Relaxed surfaces of La3Sb5O12 (I-43m)

Miller indices refer to the conventional cell with roughly a = 11.2 Å. A slab's termination, or an adsorbate's site, needn't be the most stable one. Unless it was free, the lattice is the bulk crystal's, which may come from another functional.

A (431) slab (30 La, 120 O and 50 Sb atoms), relaxed in r2SCAN with the first 78 atoms held:
200
Lattice="9.6926 0 0 3.2309 32.9485 0 0 0 26.4762" pbc="T T F"
O 4.325 24.608 11.241
Sb 5.039 8.818 11.334
La 1.615 0.317 11.399
O 8.978 24.558 11.401
La 11.308 25.028 11.399
O 7.14 8.053 11.523
O 3.91 14.717 11.452
Sb 7.884 16.98 11.596
O 5.929 31.156 11.571
O 5.929 17.063 11.682
O 6.826 22.892 11.666
Sb 7.884 31.123 11.686
O 4.325 0.39 11.842
O 8.978 0.553 11.805
Sb 8.087 6.336 11.948
Sb 4.843 22.808 11.957
O 11.654 22.775 12.071
Sb 1.808 14.498 12.21
Sb 11.501 28.641 12.3
La 4.846 12.356 12.497
La 8.077 20.593 12.497
O 9.16 3.738 12.591
Sb 1.423 3.854 12.562
O 1.094 9.996 12.62
O 5.747 10.158 12.576
O 7.556 12.795 12.587
O 12.209 26.846 12.638
O 2.516 12.752 12.749
O 5.747 20.176 12.714
O 10.787 20.295 12.833
O 7.556 26.959 12.761
O 3.91 29.188 12.869
Sb 4.843 1.91 13.043
O 1.962 2.025 13.015
La 8.077 10.138 13.046
O 8.423 18.286 12.953
Sb 11.305 18.369 13.039
La 4.846 26.612 13.046
O 6.826 1.616 13.116
O 3.595 18.579 13.257
O 7.556 15.738 13.436
Sb 11.501 32.896 13.529
O 7.14 5.846 13.647
O 2.516 15.688 13.596
La 4.846 16.157 13.594
La 8.077 24.395 13.594
O 3.91 32.13 13.718
Sb 1.423 8.109 13.791
O 9.16 22.286 13.766
O 9.16 8.192 13.877
O 10.056 14.021 13.861
Sb 11.115 22.252 13.881
O 10.787 24.467 14.037
O 5.747 24.631 14
Sb 4.856 30.414 14.143
Sb 8.074 13.937 14.152
O 5.192 13.904 14.266
Sb 5.039 5.627 14.405
Sb 5.039 19.77 14.495
La 8.077 3.485 14.692
La 1.615 11.722 14.692
O 4.325 1.125 14.815
O 8.978 1.287 14.771
O 1.094 3.925 14.782
O 5.747 17.975 14.833
O 5.929 27.815 14.786
Sb 7.884 27.932 14.757
O 5.747 3.882 14.944
O 8.978 11.306 14.909
O 4.325 11.424 15.027
O 10.787 18.088 14.956
O 1.962 9.415 15.148
O 7.14 20.317 15.064
La 1.615 1.267 15.24
Sb 4.843 9.498 15.234
La 8.077 17.741 15.24
Sb 11.305 25.987 15.238
O 8.423 26.103 15.21
O 2.8 11.602 7.623
Sb 4.677 32.169 7.942
O 5.692 4.917 8.201
Sb 1.994 13.22 8.166
O 2.903 20.316 8.19
O 9.064 27.989 8.184
O 5.804 30.619 8.225
La 7.911 5.158 8.254
Sb 4.524 21.459 8.341
La 8.193 29.913 8.253
O 4.053 27.947 8.412
O 10.564 30.496 8.393
O 7.322 11.494 8.502
Sb 1.398 3.205 8.688
O 8.836 3.277 8.661
La 4.903 11.354 8.736
O 3.742 13.926 8.692
Sb 2.147 18.449 8.705
La 11.278 28.016 8.706
O 5.757 20.075 8.825
O 1.126 5.224 8.884
O 9.048 7.22 8.9
Sb 8.128 19.816 8.883
O 2.513 0.435 9.045
O 3.461 3.245 9.106
O 10.066 19.307 9.153
Sb 4.491 26.16 9.196
O 7.224 0.522 9.317
La 8.089 9.324 9.283
La 4.843 1.035 9.407
O 5.731 9.331 9.549
O 3.898 16.979 9.474
O 10.29 23.239 9.54
O 12.235 25.947 9.46
O 3.462 31.78 9.497
O 0.931 9.141 9.834
Sb 4.804 15.314 9.789
Sb 4.765 4.544 9.857
Sb 8.354 23.456 9.904
O 8.351 31.664 9.864
Sb 11.051 31.68 9.891
Sb 0.977 6.885 9.962
Sb 7.807 12.647 10.16
O 8.56 21.309 10.182
La 4.82 29.44 10.225
O 5.781 2.911 10.345
La 11.226 21.307 10.321
O 4.124 21.722 10.289
O 5.845 12.626 10.412
O 7.522 18.805 10.454
O 2.556 19.012 10.522
O 12.186 29.099 10.549
O 1.056 2.714 10.563
O 7.363 5.186 10.566
O 7.581 29.167 10.583
La 8.09 2.491 10.768
O 3.603 10.534 10.803
Sb 1.574 10.708 10.844
La 4.873 18.974 10.811
O 5.191 27.183 10.763
Sb 8.083 27.221 10.813
O 8.527 10.933 10.852
O 10.057 27.457 11.051
O 3.56 25.64 15.281
O 6.814 9.886 15.451
O 1.111 7.002 15.574
O 5.794 6.973 15.636
Sb 5.006 24.045 15.746
La 8.203 7.191 15.902
La 1.745 15.687 15.886
O 7.205 23.405 15.949
O 4.019 29.907 15.859
O 3.691 5.356 16.029
Sb 4.857 13.122 16.013
O 4.237 15.861 16.034
O 9.082 15.786 16.079
O 5.869 32.297 16.076
Sb 7.835 32.077 16.153
O 2.875 13.403 16.327
Sb 1.825 4.733 16.463
O 8.368 4.945 16.506
Sb 7.632 21.524 16.617
O 2.589 2.877 16.747
Sb 8.183 10.801 16.655
Sb 8.096 0.479 16.767
Sb 11.039 19.067 16.773
O 10.585 24.79 16.798
O 7.499 2.287 16.88
La 4.917 2.679 16.884
La 4.677 27.649 16.865
O 4.295 9.22 17.05
Sb 5.026 17.327 16.972
O 9.175 18.769 17.03
O 7.384 27.771 17.033
Sb 11.193 29.443 17.002
O 9.036 9.152 17.057
O 6.747 16.428 17.102
O 5.62 25.371 17.053
O 12.02 27.682 17.082
O 1.202 11.345 17.219
O 0.248 0.45 17.287
O 5.103 0.461 17.43
La 1.779 8.634 17.364
O 2.193 17.422 17.355
La 7.907 25.432 17.359
O 6.09 21.138 17.545
Sb 8.276 14.978 17.615
O 10.296 14.163 17.686
O 7.219 30.831 17.707
Sb 10.438 23.149 17.824
La 4.66 31.247 17.836
La 4.864 6.731 17.855
O 9.543 29.135 17.993
Sb 1.946 12.828 18.124
O 5.798 4.484 18.207
O 7.328 6.796 18.208
O 12.239 30.436 18.242
Sb 7.719 4.872 18.388
O 2.817 7.177 18.534
O 5.475 29.04 18.515
Sb 7.574 29.106 18.512
O 8.991 23.833 18.785

A (431) slab (30 La, 120 O and 50 Sb atoms), relaxed in r2SCAN with the first 78 atoms held:
200
Lattice="9.6926 0 0 3.2309 32.9485 0 0 0 26.4762" pbc="T T F"
O 4.325 24.608 11.241
Sb 5.039 8.818 11.334
La 1.615 0.317 11.399
O 8.978 24.558 11.401
La 11.308 25.028 11.399
O 7.14 8.053 11.523
O 3.91 14.717 11.452
Sb 7.884 16.98 11.596
O 5.929 31.156 11.571
O 5.929 17.063 11.682
O 6.826 22.892 11.666
Sb 7.884 31.123 11.686
O 4.325 0.39 11.842
O 8.978 0.553 11.805
Sb 8.087 6.336 11.948
Sb 4.843 22.808 11.957
O 11.654 22.775 12.071
Sb 1.808 14.498 12.21
Sb 11.501 28.641 12.3
La 4.846 12.356 12.497
La 8.077 20.593 12.497
O 9.16 3.738 12.591
Sb 1.423 3.854 12.562
O 1.094 9.996 12.62
O 5.747 10.158 12.576
O 7.556 12.795 12.587
O 12.209 26.846 12.638
O 2.516 12.752 12.749
O 5.747 20.176 12.714
O 10.787 20.295 12.833
O 7.556 26.959 12.761
O 3.91 29.188 12.869
Sb 4.843 1.91 13.043
O 1.962 2.025 13.015
La 8.077 10.138 13.046
O 8.423 18.286 12.953
Sb 11.305 18.369 13.039
La 4.846 26.612 13.046
O 6.826 1.616 13.116
O 3.595 18.579 13.257
O 7.556 15.738 13.436
Sb 11.501 32.896 13.529
O 7.14 5.846 13.647
O 2.516 15.688 13.596
La 4.846 16.157 13.594
La 8.077 24.395 13.594
O 3.91 32.13 13.718
Sb 1.423 8.109 13.791
O 9.16 22.286 13.766
O 9.16 8.192 13.877
O 10.056 14.021 13.861
Sb 11.115 22.252 13.881
O 10.787 24.467 14.037
O 5.747 24.631 14
Sb 4.856 30.414 14.143
Sb 8.074 13.937 14.152
O 5.192 13.904 14.266
Sb 5.039 5.627 14.405
Sb 5.039 19.77 14.495
La 8.077 3.485 14.692
La 1.615 11.722 14.692
O 4.325 1.125 14.815
O 8.978 1.287 14.771
O 1.094 3.925 14.782
O 5.747 17.975 14.833
O 5.929 27.815 14.786
Sb 7.884 27.932 14.757
O 5.747 3.882 14.944
O 8.978 11.306 14.909
O 4.325 11.424 15.027
O 10.787 18.088 14.956
O 1.962 9.415 15.148
O 7.14 20.317 15.064
La 1.615 1.267 15.24
Sb 4.843 9.498 15.234
La 8.077 17.741 15.24
Sb 11.305 25.987 15.238
O 8.423 26.103 15.21
O 2.818 11.611 7.594
Sb 4.679 32.17 7.941
Sb 2.008 13.231 8.125
O 5.698 4.911 8.202
O 2.901 20.317 8.191
O 9.063 27.989 8.187
O 5.804 30.62 8.224
La 7.916 5.159 8.253
Sb 4.523 21.458 8.341
La 8.193 29.914 8.253
O 4.053 27.946 8.413
O 10.564 30.496 8.395
O 7.32 11.497 8.506
Sb 1.399 3.209 8.689
O 8.838 3.276 8.662
La 4.905 11.357 8.737
O 3.748 13.928 8.69
Sb 2.147 18.447 8.707
La 11.277 28.017 8.706
O 5.755 20.073 8.823
O 1.124 5.227 8.883
O 9.046 7.22 8.904
Sb 8.129 19.817 8.884
O 2.515 0.434 9.046
O 3.464 3.247 9.109
O 10.065 19.305 9.156
Sb 4.491 26.159 9.197
O 7.225 0.523 9.315
La 8.087 9.328 9.282
La 4.843 1.037 9.407
O 5.731 9.33 9.549
O 3.897 16.98 9.473
O 10.292 23.241 9.54
O 12.235 25.948 9.461
O 3.463 31.781 9.495
O 0.933 9.136 9.834
Sb 4.805 15.315 9.79
Sb 4.77 4.545 9.858
Sb 8.357 23.456 9.902
O 8.351 31.664 9.865
Sb 11.051 31.683 9.891
Sb 0.976 6.89 9.966
Sb 7.807 12.65 10.169
O 8.562 21.311 10.182
La 4.821 29.439 10.223
La 11.227 21.306 10.321
O 4.124 21.723 10.289
O 5.781 2.909 10.351
O 5.844 12.631 10.414
O 7.521 18.809 10.456
O 2.556 19.013 10.522
O 12.187 29.099 10.549
O 1.058 2.715 10.564
O 7.364 5.184 10.567
O 7.581 29.167 10.583
La 8.091 2.494 10.768
O 3.604 10.532 10.803
Sb 1.574 10.708 10.844
La 4.874 18.973 10.811
O 5.192 27.183 10.764
Sb 8.083 27.221 10.813
O 8.525 10.931 10.852
O 10.057 27.459 11.053
O 3.56 25.642 15.286
O 6.814 9.882 15.453
O 1.112 7.001 15.575
O 5.793 6.972 15.636
Sb 5.01 24.044 15.746
La 8.202 7.195 15.903
La 1.742 15.679 15.882
O 7.208 23.407 15.948
O 4.009 29.908 15.858
O 3.691 5.354 16.03
Sb 4.862 13.121 16.012
O 4.236 15.87 16.035
O 9.073 15.775 16.09
Sb 7.837 32.087 16.145
O 5.868 32.291 16.065
O 2.881 13.404 16.327
Sb 1.823 4.735 16.462
O 8.365 4.947 16.506
Sb 7.639 21.523 16.615
O 2.587 2.876 16.746
Sb 8.183 10.804 16.655
Sb 8.1 0.479 16.768
Sb 11.034 19.058 16.779
O 10.585 24.792 16.797
O 7.499 2.284 16.881
La 4.915 2.687 16.886
La 4.686 27.646 16.867
O 4.293 9.218 17.05
Sb 5.023 17.337 16.973
O 9.167 18.771 17.031
O 7.392 27.771 17.029
Sb 11.223 29.459 16.996
O 9.038 9.155 17.056
O 6.747 16.454 17.119
O 5.623 25.37 17.054
O 12.03 27.694 17.095
O 1.201 11.356 17.219
O 0.253 0.45 17.286
O 5.095 0.467 17.429
La 1.778 8.639 17.364
O 2.166 17.408 17.366
La 7.91 25.426 17.358
O 6.101 21.145 17.552
O 10.317 14.179 17.711
Sb 8.329 15.081 17.713
O 7.214 30.839 17.7
Sb 10.438 23.143 17.814
La 4.67 31.255 17.837
La 4.862 6.736 17.855
O 9.546 29.179 17.945
Sb 1.958 12.83 18.128
O 5.798 4.488 18.209
O 7.328 6.8 18.208
O 12.245 30.457 18.249
Sb 7.72 4.877 18.389
O 2.815 7.178 18.533
O 5.489 29.039 18.514
Sb 7.583 29.115 18.498
O 8.996 23.829 18.783
